Relaxed structures from a DFT study of these cases:
- Si on Al's site in NiAl (Pm-3m)
- Si on Ni's site in NiAl (Pm-3m)

They can include metastable forms and reference structures, such as a clean host or a free molecule. Learned potentials proposed many of the starting structures, and made any amorphous part.

A periodic cell (Al108Ni107Si), relaxed in r2SCAN:
216
Lattice="8.5921 8.5921 8.5921 -8.5921 8.5921 -8.5921 -8.5921 -8.5921 8.5921" pbc="T T T"
Al -7.107 7.107 -7.107
Ni -8.592 5.727 -5.727
Ni -5.706 5.706 -5.706
Ni -5.727 8.592 -5.727
Al -10.022 4.293 -4.293
Al -7.162 4.293 -4.293
Al -4.296 4.296 -4.296
Al -7.162 7.162 -4.292
Al -4.293 7.162 -4.293
Al -4.293 10.022 -4.293
Ni -11.456 2.863 -2.863
Ni -8.592 2.862 -2.862
Ni -5.728 2.863 -2.863
Ni -2.886 2.886 -2.886
Ni -8.592 5.73 -2.868
Ni -5.729 5.729 -2.864
Ni -2.863 5.728 -2.863
Ni -5.73 8.592 -2.868
Ni -2.862 8.592 -2.862
Ni -2.863 11.456 -2.863
Al -1.485 1.485 -1.485
Al -12.884 1.43 -1.43
Al -10.023 1.432 -1.432
Al -7.161 1.432 -1.432
Al -4.3 1.43 -1.43
Al -10.024 4.296 -1.432
Al -7.161 4.296 -1.432
Al -4.299 4.299 -1.43
Al -1.43 4.3 -1.43
Al -7.161 7.161 -1.431
Al -4.296 7.161 -1.432
Al -1.432 7.161 -1.432
Al -4.296 10.024 -1.432
Al -1.432 10.023 -1.432
Al -1.43 12.884 -1.43
Ni -14.364 0 0
Ni -11.452 0 0
Ni -8.592 0 0
Ni -5.732 0 0
Ni -2.82 0 0
Si 0 0 0
Ni 0 2.82 0
Ni -11.46 2.862 0
Ni -8.592 2.864 0
Ni -5.724 2.862 0
Ni -2.865 2.865 0
Ni -8.592 5.728 0
Ni -5.73 5.73 0
Ni -2.862 5.724 0
Ni 0 5.732 0
Ni -5.728 8.592 0
Ni -2.864 8.592 0
Ni 0 8.592 0
Ni -2.862 11.46 0
Ni 0 11.452 0
Ni 0 14.364 0
Al -12.884 -1.43 1.43
Al -10.023 -1.432 1.432
Al -7.161 -1.432 1.432
Al -4.3 -1.43 1.43
Al -12.884 1.43 1.43
Al -10.023 1.432 1.432
Al -7.161 1.432 1.432
Al -4.3 1.43 1.43
Al -10.024 4.296 1.432
Al -7.161 4.296 1.432
Al -4.299 4.299 1.43
Al -1.43 4.3 1.43
Al 1.43 4.3 1.43
Al -7.161 7.161 1.431
Al -4.296 7.161 1.432
Al -1.432 7.161 1.432
Al 1.432 7.161 1.432
Al -4.296 10.024 1.432
Al -1.432 10.023 1.432
Al 1.432 10.023 1.432
Al -1.43 12.884 1.43
Al 1.43 12.884 1.43
Al -1.485 -1.485 1.485
Al -1.485 1.485 1.485
Al 1.485 1.485 1.485
Ni 0 0 2.82
Ni -11.456 -2.863 2.863
Ni -8.592 -2.862 2.862
Ni -5.728 -2.863 2.863
Ni -2.886 -2.886 2.886
Ni -11.46 0 2.862
Ni -8.592 0 2.864
Ni -5.724 0 2.862
Ni -2.865 0 2.865
Ni -11.456 2.863 2.863
Ni -8.592 2.862 2.862
Ni -5.728 2.863 2.863
Ni -2.886 2.886 2.886
Ni 0 2.865 2.865
Ni 2.886 2.886 2.886
Ni -8.592 5.73 2.868
Ni -5.729 5.729 2.864
Ni -2.863 5.728 2.863
Ni 0 5.724 2.862
Ni 2.863 5.728 2.863
Ni -5.73 8.592 2.868
Ni -2.862 8.592 2.862
Ni 0 8.592 2.864
Ni 2.862 8.592 2.862
Ni -2.863 11.456 2.863
Ni 0 11.46 2.862
Ni 2.863 11.456 2.863
Al -10.022 -4.293 4.293
Al -7.162 -4.293 4.293
Al -4.296 -4.296 4.296
Al -10.024 -1.432 4.296
Al -7.161 -1.432 4.296
Al -4.299 -1.43 4.299
Al -1.43 -1.43 4.3
Al -10.024 1.432 4.296
Al -7.161 1.432 4.296
Al -4.299 1.43 4.299
Al -1.43 1.43 4.3
Al 1.43 1.43 4.3
Al -10.022 4.293 4.293
Al -7.162 4.293 4.293
Al -4.296 4.296 4.296
Al -1.43 4.299 4.299
Al 1.43 4.299 4.299
Al 4.296 4.296 4.296
Al -7.162 7.162 4.292
Al -4.293 7.162 4.293
Al -1.432 7.161 4.296
Al 1.432 7.161 4.296
Al 4.293 7.162 4.293
Al -4.293 10.022 4.293
Al -1.432 10.024 4.296
Al 1.432 10.024 4.296
Al 4.293 10.022 4.293
Ni -8.592 -5.727 5.727
Ni -5.706 -5.706 5.706
Ni -8.592 -2.868 5.73
Ni -5.729 -2.864 5.729
Ni -2.863 -2.863 5.728
Ni -8.592 0 5.728
Ni -5.73 0 5.73
Ni -2.862 0 5.724
Ni 0 0 5.732
Ni -8.592 2.868 5.73
Ni -5.729 2.864 5.729
Ni -2.863 2.863 5.728
Ni 0 2.862 5.724
Ni 2.863 2.863 5.728
Ni -8.592 5.727 5.727
Ni -5.706 5.706 5.706
Ni -2.864 5.729 5.729
Ni 0 5.73 5.73
Ni 2.864 5.729 5.729
Ni 5.706 5.706 5.706
Ni -5.727 8.592 5.727
Ni -2.868 8.592 5.73
Ni 0 8.592 5.728
Ni 2.868 8.592 5.73
Ni 5.727 8.592 5.727
Al -7.107 -7.107 7.107
Al -7.107 7.107 7.107
Al 7.107 7.107 7.107
Al -7.162 -4.292 7.162
Al -4.293 -4.293 7.162
Al -7.161 -1.431 7.161
Al -4.296 -1.432 7.161
Al -1.432 -1.432 7.161
Al -7.161 1.431 7.161
Al -4.296 1.432 7.161
Al -1.432 1.432 7.161
Al 1.432 1.432 7.161
Al -7.162 4.292 7.162
Al -4.293 4.293 7.162
Al -1.432 4.296 7.161
Al 1.432 4.296 7.161
Al 4.293 4.293 7.162
Al -4.292 7.162 7.162
Al -1.431 7.161 7.161
Al 1.431 7.161 7.161
Al 4.292 7.162 7.162
Ni -5.727 -5.727 8.592
Ni -5.73 -2.868 8.592
Ni -2.862 -2.862 8.592
Ni -5.728 0 8.592
Ni -2.864 0 8.592
Ni 0 0 8.592
Ni -5.73 2.868 8.592
Ni -2.862 2.862 8.592
Ni 0 2.864 8.592
Ni 2.862 2.862 8.592
Ni -5.727 5.727 8.592
Ni -2.868 5.73 8.592
Ni 0 5.728 8.592
Ni 2.868 5.73 8.592
Ni 5.727 5.727 8.592
Al -4.293 -4.293 10.022
Al -4.296 -1.432 10.024
Al -1.432 -1.432 10.023
Al -4.296 1.432 10.024
Al -1.432 1.432 10.023
Al 1.432 1.432 10.023
Al -4.293 4.293 10.022
Al -1.432 4.296 10.024
Al 1.432 4.296 10.024
Al 4.293 4.293 10.022
Ni -2.863 -2.863 11.456
Ni -2.862 0 11.46
Ni 0 0 11.452
Ni -2.863 2.863 11.456
Ni 0 2.862 11.46
Ni 2.863 2.863 11.456
Al -1.43 -1.43 12.884
Al -1.43 1.43 12.884
Al 1.43 1.43 12.884
Ni 0 0 14.364

A periodic cell (Al107Ni108Si), relaxed in r2SCAN:
216
Lattice="8.5921 8.5921 8.5921 -8.5921 8.5921 -8.5921 -8.5921 -8.5921 8.5921" pbc="T T T"
Ni -5.774 8.638 -5.774
Al -10.025 4.296 -4.295
Al -7.16 4.296 -4.297
Al -4.295 4.296 -4.295
Al -7.16 7.167 -4.303
Al -4.307 7.171 -4.307
Al -4.303 10.024 -4.303
Ni -11.462 2.865 -2.858
Ni -8.593 2.865 -2.864
Ni -5.727 2.865 -2.864
Ni -2.858 2.865 -2.858
Ni -8.593 5.734 -2.87
Ni -5.728 5.734 -2.87
Ni -2.864 5.728 -2.864
Ni -5.728 8.592 -2.86
Ni -2.87 8.592 -2.87
Ni -2.87 11.457 -2.87
Al -12.895 1.432 -1.425
Al -10.024 1.432 -1.431
Al -4.296 1.432 -1.431
Al -1.425 1.432 -1.425
Al -10.025 4.297 -1.433
Al -7.16 4.3 -1.436
Al -4.296 4.297 -1.433
Al -1.421 4.286 -1.421
Al -7.16 7.161 -1.432
Al -4.295 7.159 -1.432
Al -1.433 7.16 -1.433
Al -4.297 10.024 -1.432
Al -1.436 10.024 -1.436
Al -1.433 12.889 -1.433
Ni -14.367 0.046 0.046
Ni -11.453 0 0
Ni -2.868 0 0
Ni 0.046 0.046 0.046
Ni 0.046 2.818 0.046
Ni -11.453 2.864 0
Ni -8.586 2.866 -0.002
Ni -5.734 2.866 -0.002
Ni -2.868 2.864 0
Ni -8.593 5.728 -0.001
Ni -5.727 5.728 -0.001
Ni -2.858 5.722 -0.001
Ni 0 5.732 0
Ni -5.726 8.59 0.006
Ni -2.864 8.591 -0.001
Ni -0.002 8.598 -0.002
Ni -2.864 11.457 -0.001
Ni -0.002 11.45 -0.002
Ni 0 14.317 0
Al -12.895 -1.425 1.432
Al -10.024 -1.431 1.432
Al -4.296 -1.431 1.432
Al -1.425 -1.425 1.432
Al -12.861 1.432 1.432
Al -10.015 1.432 1.432
Al -7.16 1.432 1.432
Al -4.305 1.432 1.432
Al -1.459 1.432 1.432
Si 1.432 1.432 1.432
Al -10.024 4.295 1.432
Al -7.16 4.298 1.432
Al -4.296 4.295 1.432
Al -1.425 4.289 1.432
Al 1.432 4.323 1.432
Al -7.16 7.158 1.432
Al -4.292 7.156 1.432
Al -1.431 7.16 1.432
Al 1.432 7.169 1.432
Al -4.294 10.024 1.432
Al -1.434 10.024 1.432
Al 1.432 10.024 1.432
Al -1.431 12.888 1.432
Al 1.432 12.88 1.432
Al 1.432 15.725 1.432
Ni 0.046 0.046 2.818
Ni 0.046 2.818 2.818
Ni 2.818 2.818 2.818
Ni -11.462 -2.858 2.865
Ni -8.593 -2.864 2.865
Ni -5.727 -2.864 2.865
Ni -2.858 -2.858 2.865
Ni -11.453 0 2.864
Ni -8.586 -0.002 2.866
Ni -5.734 -0.002 2.866
Ni -2.868 0 2.864
Ni -11.453 2.864 2.864
Ni -8.586 2.866 2.866
Ni -5.734 2.866 2.866
Ni -2.868 2.864 2.864
Ni -8.593 5.728 2.865
Ni -5.727 5.728 2.865
Ni -2.858 5.722 2.865
Ni 0 5.732 2.864
Ni 2.864 5.732 2.864
Ni -5.726 8.59 2.858
Ni -2.864 8.591 2.865
Ni -0.002 8.598 2.866
Ni 2.866 8.598 2.866
Ni -2.864 11.457 2.865
Ni -0.002 11.45 2.866
Ni 2.866 11.45 2.866
Ni 0 14.317 2.864
Ni 2.864 14.317 2.864
Al -10.025 -4.295 4.296
Al -7.16 -4.297 4.296
Al -4.295 -4.295 4.296
Al -10.025 -1.433 4.297
Al -7.16 -1.436 4.3
Al -4.296 -1.433 4.297
Al -1.421 -1.421 4.286
Al -10.024 1.432 4.295
Al -7.16 1.432 4.298
Al -4.296 1.432 4.295
Al -1.425 1.432 4.289
Al 1.432 1.432 4.323
Al -10.025 4.297 4.297
Al -7.16 4.3 4.3
Al -4.296 4.297 4.297
Al -1.421 4.286 4.286
Al 1.432 4.289 4.289
Al 4.286 4.286 4.286
Al -7.16 7.161 4.296
Al -4.295 7.159 4.296
Al -1.433 7.16 4.297
Al 1.432 7.16 4.295
Al 4.297 7.16 4.297
Al -4.297 10.024 4.296
Al -1.436 10.024 4.3
Al 1.432 10.024 4.298
Al 4.3 10.024 4.3
Ni -8.593 -2.87 5.734
Ni -5.728 -2.87 5.734
Ni -2.864 -2.864 5.728
Ni -8.593 -0.001 5.728
Ni -5.727 -0.001 5.728
Ni -2.858 -0.001 5.722
Ni 0 0 5.732
Ni -8.593 2.865 5.728
Ni -5.727 2.865 5.728
Ni -2.858 2.865 5.722
Ni 0 2.864 5.732
Ni 2.864 2.864 5.732
Ni -8.593 5.734 5.734
Ni -5.728 5.734 5.734
Ni -2.864 5.728 5.728
Ni -0.001 5.722 5.722
Ni 2.865 5.722 5.722
Ni 5.728 5.728 5.728
Ni -5.728 8.592 5.725
Ni -2.87 8.592 5.734
Ni -0.001 8.591 5.728
Ni 2.865 8.591 5.728
Ni 5.734 8.592 5.734
Al -7.16 -4.303 7.167
Al -4.307 -4.307 7.171
Al -7.16 -1.432 7.161
Al -4.295 -1.432 7.159
Al -1.433 -1.433 7.16
Al -7.16 1.432 7.158
Al -4.292 1.432 7.156
Al -1.431 1.432 7.16
Al 1.432 1.432 7.169
Al -7.16 4.296 7.161
Al -4.295 4.296 7.159
Al -1.433 4.297 7.16
Al 1.432 4.295 7.16
Al 4.297 4.297 7.16
Al -7.16 7.167 7.167
Al -4.307 7.171 7.171
Al -1.432 7.159 7.159
Al 1.432 7.156 7.156
Al 4.296 7.159 7.159
Al 7.171 7.171 7.171
Al 1.432 10.024 7.158
Ni -5.774 -5.774 8.638
Ni -5.728 -2.86 8.592
Ni -2.87 -2.87 8.592
Ni -5.726 0.006 8.59
Ni -2.864 -0.001 8.591
Ni -0.002 -0.002 8.598
Ni -5.726 2.858 8.59
Ni -2.864 2.865 8.591
Ni -0.002 2.866 8.598
Ni 2.866 2.866 8.598
Ni -5.728 5.725 8.592
Ni -2.87 5.734 8.592
Ni -0.001 5.728 8.591
Ni 2.865 5.728 8.591
Ni 5.734 5.734 8.592
Ni 0.006 8.59 8.59
Ni 2.858 8.59 8.59
Al -4.303 -4.303 10.024
Al -4.297 -1.432 10.024
Al -1.436 -1.436 10.024
Al -4.294 1.432 10.024
Al -1.434 1.432 10.024
Al 1.432 1.432 10.024
Al -4.297 4.296 10.024
Al -1.436 4.3 10.024
Al 1.432 4.298 10.024
Al 4.3 4.3 10.024
Al 1.432 7.158 10.024
Ni -2.87 -2.87 11.457
Ni -2.864 -0.001 11.457
Ni -0.002 -0.002 11.45
Ni -2.864 2.865 11.457
Ni -0.002 2.866 11.45
Ni 2.866 2.866 11.45
Al -1.433 -1.433 12.889
Al -1.431 1.432 12.888
Al 1.432 1.432 12.88
Ni 0 0 14.317
Ni 0 2.864 14.317
Ni 2.864 2.864 14.317
Al 1.432 1.432 15.725
